Relaxed structures from a DFT study of a free-standing (011) film of 8 cation layers cut from polar orthorhombic (Pca21) ZrO2; polar axis c, with 1 × (O replaced by N on the positive face and O replaced by F on the negative face) per 38 Å² cell

They can include metastable forms, forms that only their symmetry keeps from distorting, and reference structures, such as a clean host or a free molecule. Many lattices were held, and may come from another functional. Learned potentials proposed many of the starting structures, and made any amorphous part.

A film (1 F, 1 N, 30 O and 16 Zr atoms), relaxed in r2SCAN+rVV10:
48
Lattice="5.2732 0 0 0 7.1749 0 0 0 27.4" pbc="T T F"
O 4.19 1.722 6.996
O 1.442 1.75 7.142
O 1.044 5.317 7.325
Zr 0.206 0.074 7.4
O 3.72 4.5 7.487
Zr 0.135 3.387 7.61
Zr 2.894 1.631 8.67
N 4.055 6.987 8.777
Zr 2.602 5.371 8.875
O 1.397 0.1 9.077
O 1.67 3.411 9.237
O 4.504 2.785 9.337
O 3.883 5.118 10.615
Zr 5.083 7.059 10.674
O 3.309 1.041 10.942
Zr 0.195 3.606 10.947
O 1.273 5.432 10.867
O 0.711 1.576 11.445
O 4.058 3.374 12.474
Zr 2.805 5.247 12.465
Zr 2.486 1.73 12.61
O 1.438 3.639 12.715
O 4.573 6.427 12.706
O 1.939 6.919 13.252
O 3.854 1.563 14.25
Zr 5.095 3.421 14.363
Zr 0.149 7.14 14.406
O 1.206 1.825 14.518
O 3.312 4.623 14.517
O 0.672 5.141 15.02
O 4.03 6.916 16.009
Zr 2.774 1.661 16.082
Zr 2.437 5.292 16.189
O 1.394 0.018 16.322
O 4.54 2.861 16.366
O 1.891 3.327 16.838
O 3.809 5.153 17.831
Zr 5.092 6.972 17.82
O 3.361 1.036 18.065
O 1.181 5.387 18.123
Zr 0.055 3.517 18.213
O 0.684 1.5 18.586
Zr 2.682 5.168 19.6
Zr 2.406 1.688 19.669
O 3.882 3.291 19.677
F 4.638 6.276 19.82
O 1.415 3.578 19.932
O 2.245 6.998 20.404

A film (1 F, 1 N, 30 O and 16 Zr atoms), relaxed in r2SCAN+rVV10:
48
Lattice="5.2732 0 0 0 7.1749 0 0 0 27.3" pbc="T T F"
O 1.594 1.516 7.003
O 4.362 1.529 7.003
O 4.347 5.019 7.023
O 1.554 5.188 7.176
Zr 0.27 3.284 7.407
Zr 0.39 6.964 7.352
Zr 2.962 1.539 8.575
Zr 3.033 5 8.587
O 4.168 6.895 8.77
N 4.261 3.239 8.967
O 1.645 3.271 9.026
O 1.442 7.142 9.042
O 3.798 5.215 10.594
O 3.406 1.148 10.748
Zr 0.111 3.55 10.743
Zr 5.167 6.986 10.678
O 1.152 5.31 10.861
O 0.744 1.583 11.245
O 4.074 3.375 12.356
Zr 2.746 5.212 12.379
Zr 2.512 1.726 12.463
O 1.452 3.564 12.627
O 4.512 6.501 12.641
O 1.883 6.946 13.039
O 3.849 1.576 14.141
Zr 5.117 3.416 14.231
Zr 0.151 7.152 14.319
O 1.213 1.806 14.422
O 3.334 4.63 14.416
O 0.705 5.147 14.87
O 4.039 6.919 15.91
Zr 2.783 1.665 15.974
Zr 2.447 5.282 16.088
O 1.409 0.007 16.223
O 4.55 2.867 16.257
O 1.896 3.329 16.729
O 3.814 5.153 17.731
Zr 5.101 6.972 17.723
O 3.373 1.045 17.962
O 1.182 5.379 18.019
Zr 0.057 3.512 18.105
O 0.695 1.499 18.479
Zr 2.685 5.165 19.498
Zr 2.415 1.689 19.566
O 3.889 3.293 19.577
F 4.644 6.282 19.719
O 1.421 3.575 19.829
O 2.249 6.996 20.297

A film (1 F, 1 N, 30 O and 16 Zr atoms), relaxed in r2SCAN+rVV10:
48
Lattice="5.2732 0 0 0 7.1749 0 0 0 27.3" pbc="T T F"
O 1.402 1.653 7.009
O 4.137 1.669 6.982
O 1.107 5.342 7.153
Zr 0.201 0.034 7.315
O 3.85 4.699 7.396
Zr 0.133 3.368 7.531
Zr 2.804 1.664 8.631
Zr 2.555 5.276 8.773
O 4.086 7.017 8.766
O 1.383 0.047 8.988
N 1.623 3.415 9.091
O 4.407 2.818 9.248
O 3.894 5.156 10.523
Zr 5.096 7.063 10.665
Zr 0.209 3.624 10.812
O 1.271 5.463 10.833
O 3.282 0.996 10.854
O 0.697 1.575 11.371
O 4.041 3.369 12.368
Zr 2.805 5.246 12.375
Zr 2.494 1.746 12.531
O 1.425 3.642 12.622
O 4.581 6.431 12.639
O 1.951 6.926 13.181
O 3.871 1.567 14.16
Zr 5.098 3.429 14.252
Zr 0.172 7.151 14.339
O 1.225 1.839 14.433
O 3.317 4.617 14.429
O 0.68 5.141 14.937
O 4.04 6.92 15.925
Zr 2.791 1.669 15.997
Zr 2.445 5.291 16.103
O 1.404 0.023 16.238
O 4.554 2.864 16.274
O 1.907 3.329 16.762
O 3.817 5.155 17.746
Zr 5.101 6.975 17.74
O 3.371 1.041 17.98
O 1.189 5.389 18.036
Zr 0.063 3.518 18.122
O 0.693 1.502 18.502
Zr 2.69 5.169 19.515
Zr 2.415 1.693 19.584
O 3.891 3.295 19.591
F 4.648 6.279 19.736
O 1.423 3.582 19.847
O 2.255 7.001 20.318
